Relaxed point defects in Ga2O3 (Pbcn)

Each is one defect in a periodic cell, named by the atoms that it adds and removes. Nearby atoms may have rearranged, and its site needn't be the most stable one. Unless it was free, the lattice is the bulk crystal's, which may come from another functional.

One O vacancy (Ga32O47, charge +2), loosely relaxed in r2SCAN:
79
Lattice="0 9.9925 0 0 0 -10.2206 -7.3501 4.9962 -5.1103" pbc="T T T"
O -5.08 9.489 -13.407
O -6.29 11.89 -13.358
O -4.799 4.448 -13.298
O -6.214 6.92 -13.283
Ga -4.492 6.239 -12.617
Ga -4.544 11.219 -12.647
Ga -6.508 13.765 -12.638
Ga -6.452 8.629 -12.454
O -3.657 2.743 -11.482
O -7.321 5.241 -11.489
O -3.693 7.739 -11.519
O -4.829 10.515 -10.774
O -6.242 12.998 -10.791
O -4.744 5.498 -10.713
O -6.209 8.021 -10.666
Ga -0.898 3.633 -10.546
Ga -2.806 6.222 -10.353
Ga -0.842 8.77 -10.364
Ga -2.857 11.236 -10.384
Ga -4.581 3.68 -10.073
Ga -4.473 8.723 -10.06
Ga -6.533 11.212 -10.091
Ga -6.485 6.205 -10.048
O -1.136 1.923 -9.718
O -2.551 9.444 -9.703
O -2.269 4.492 -9.592
O -1.06 6.895 -9.644
O -3.665 12.279 -8.968
O -3.632 7.249 -8.942
O 0 9.744 -8.946
O -4.774 4.457 -8.214
O -6.208 6.946 -8.177
O -4.795 9.469 -8.203
O -6.224 11.953 -8.187
Ga -0.831 1.218 -7.816
Ga -2.808 3.75 -7.825
Ga -2.877 8.766 -7.795
Ga -0.912 6.373 -7.732
Ga -4.499 6.259 -7.52
Ga -6.478 8.747 -7.542
Ga -4.492 11.285 -7.542
Ga -6.494 13.773 -7.524
O -1.057 3.066 -7.2
O -2.551 5.56 -7.108
O -1.159 8.111 -7.116
O -2.542 10.557 -7.146
O -0.01 5.208 -6.492
O -3.634 2.76 -6.401
O -3.716 7.756 -6.38
O -7.338 10.204 -6.287
O -4.798 10.555 -5.672
O -6.19 13.108 -5.664
O -4.807 5.561 -5.634
O -6.292 8.062 -5.58
Ga -0.856 8.777 -5.256
Ga -2.852 11.256 -5.26
Ga -0.872 3.751 -5.236
Ga -2.858 6.288 -5.238
Ga -4.472 3.769 -4.986
Ga -6.518 6.213 -4.964
Ga -4.542 8.745 -4.954
Ga -6.438 11.37 -5.05
O -1.143 1.95 -4.604
O -2.555 4.472 -4.576
O -1.126 6.957 -4.595
O -2.577 9.454 -4.567
O 0 4.773 -3.835
O -3.683 7.282 -3.811
O 0 9.743 -3.835
O -3.717 12.246 -3.837
Ga -0.865 1.209 -2.732
Ga -2.876 3.727 -2.719
Ga -0.816 6.215 -2.69
Ga -2.769 8.675 -2.708
O -1.14 3.024 -2.114
O -2.606 10.493 -2.067
O -2.52 5.519 -2.005
O -1.108 8.001 -1.99
O -0.028 0.245 -1.291

One O vacancy (Ga32O47), loosely relaxed in r2SCAN:
79
Lattice="0 9.9925 0 0 0 -10.2206 -7.3501 4.9962 -5.1103" pbc="T T T"
O -4.802 4.454 -13.292
O -6.234 6.932 -13.32
O -4.844 9.46 -13.342
O -6.25 11.898 -13.337
Ga -6.673 8.822 -12.888
Ga -4.534 6.272 -12.626
Ga -4.508 11.232 -12.627
Ga -6.504 13.752 -12.631
O -3.671 2.729 -11.5
O -7.348 5.231 -11.499
O -3.679 7.725 -11.501
O -6.253 8.026 -10.768
O -4.816 10.532 -10.755
O -6.222 13.017 -10.771
O -4.796 5.525 -10.743
Ga -2.842 6.236 -10.374
Ga -0.846 8.756 -10.37
Ga -2.817 11.269 -10.375
Ga -4.514 3.722 -10.08
Ga -0.678 3.823 -10.121
Ga -6.515 6.24 -10.079
Ga -4.559 8.72 -10.103
Ga -6.52 11.22 -10.086
O -1.116 1.938 -9.681
O -2.504 4.463 -9.66
O -1.1 6.903 -9.663
O -2.548 9.45 -9.708
O -3.668 7.253 -8.954
O -3.681 12.252 -8.95
O 0 9.725 -8.945
O -4.799 4.456 -8.196
O -6.214 6.948 -8.199
O -4.818 9.445 -8.198
O -6.229 11.951 -8.189
Ga -0.839 1.219 -7.818
Ga -2.86 3.734 -7.811
Ga -0.885 6.302 -7.781
Ga -2.868 8.743 -7.833
Ga -4.51 6.265 -7.519
Ga -6.543 8.739 -7.498
Ga -4.512 11.247 -7.532
Ga -6.509 13.761 -7.522
O -1.167 3.02 -7.138
O -2.557 5.538 -7.132
O -1.139 8.065 -7.137
O -2.554 10.53 -7.144
O -3.687 2.735 -6.386
O -0.02 5.238 -6.448
O -3.661 7.731 -6.394
O -7.329 10.234 -6.332
O -4.795 5.533 -5.635
O -6.181 8.015 -5.644
O -4.793 10.536 -5.648
O -6.21 13.06 -5.642
Ga -0.805 3.743 -5.284
Ga -0.841 8.765 -5.258
Ga -2.838 11.262 -5.26
Ga -2.838 6.251 -5.248
Ga -6.509 6.214 -4.962
Ga -4.49 8.731 -4.972
Ga -6.465 11.297 -4.998
Ga -4.482 3.747 -4.947
O -1.137 1.953 -4.58
O -2.531 4.448 -4.582
O -1.122 6.955 -4.591
O -2.551 9.452 -4.584
O 0 4.764 -3.835
O -3.67 7.256 -3.829
O 0 9.748 -3.835
O -3.682 12.25 -3.826
Ga -0.834 1.244 -2.7
Ga -2.792 3.724 -2.677
Ga -0.83 6.224 -2.694
Ga -2.836 8.719 -2.701
O -1.096 3.031 -2.009
O -2.534 5.536 -2.025
O -1.127 8.022 -2.01
O -2.554 10.522 -2.037
O -0.001 0.235 -1.281

One O vacancy (Ga32O47, charge +1, atomic moments summing to 0.6 μB), relaxed in r2SCAN:
79
Lattice="0 9.9925 0 0 0 -10.2206 -7.3501 4.9962 -5.1103" pbc="T T T"
O -7.3 14.843 -14.064
O -7.346 9.768 -14.046
O -4.802 4.483 -13.299
O -4.811 9.447 -13.294
O -6.226 11.972 -13.297
Ga -4.419 6.235 -12.573
Ga -6.518 8.797 -12.594
Ga -4.523 11.265 -12.623
Ga -6.496 13.781 -12.626
O -7.319 5.297 -11.56
O -3.678 2.742 -11.496
O -3.638 7.742 -11.476
O -6.21 8.029 -10.758
O -6.231 13.043 -10.752
O -4.789 5.538 -10.724
O -4.806 10.533 -10.744
Ga -0.832 3.768 -10.358
Ga -0.832 8.756 -10.378
Ga -2.845 11.256 -10.384
Ga -2.812 6.261 -10.342
Ga -4.51 3.73 -10.066
Ga -6.508 6.235 -10.083
Ga -4.506 8.736 -10.068
Ga -6.516 11.234 -10.071
O -1.109 1.956 -9.691
O -2.535 4.456 -9.691
O -1.114 6.969 -9.685
O -2.516 9.469 -9.679
O -3.669 7.261 -8.936
O -3.658 12.244 -8.939
O -4.806 4.449 -8.195
O -6.225 6.955 -8.188
O -4.808 9.447 -8.187
O -6.22 11.947 -8.201
Ga -0.963 1.197 -7.835
Ga -2.835 3.74 -7.82
Ga -0.831 6.252 -7.806
Ga -2.858 8.711 -7.808
Ga -4.509 6.249 -7.53
Ga -6.52 8.753 -7.523
Ga -4.519 11.253 -7.517
Ga -6.521 13.744 -7.544
O -1.08 3.009 -7.173
O -2.537 5.535 -7.142
O -1.121 8.069 -7.148
O -2.58 10.507 -7.12
O -3.654 2.735 -6.39
O -0.009 5.236 -6.381
O -3.683 7.723 -6.377
O -7.34 10.218 -6.386
O -4.811 5.521 -5.659
O -6.226 8.006 -5.578
O -4.809 10.534 -5.629
O -6.224 13.04 -5.64
Ga -0.846 3.763 -5.25
Ga -2.852 6.256 -5.257
Ga -0.841 8.752 -5.269
Ga -2.858 11.251 -5.242
Ga -6.539 6.188 -5.083
Ga -4.507 3.732 -4.969
Ga -4.515 8.736 -4.957
Ga -6.512 11.237 -4.959
O -1.14 1.961 -4.597
O -2.553 4.458 -4.584
O -1.151 6.957 -4.584
O -2.555 9.443 -4.578
O 0 9.762 -3.869
O -0.002 4.757 -3.836
O -3.737 7.243 -3.822
O -3.686 12.263 -3.828
Ga -0.856 1.236 -2.737
Ga -2.824 3.722 -2.702
Ga -0.828 6.227 -2.705
Ga -2.834 8.734 -2.7
O -1.121 3.028 -2.021
O -2.535 5.527 -2.019
O -1.124 8.026 -2.041
O -2.557 10.538 -2.037
O -0.032 0.213 -1.326
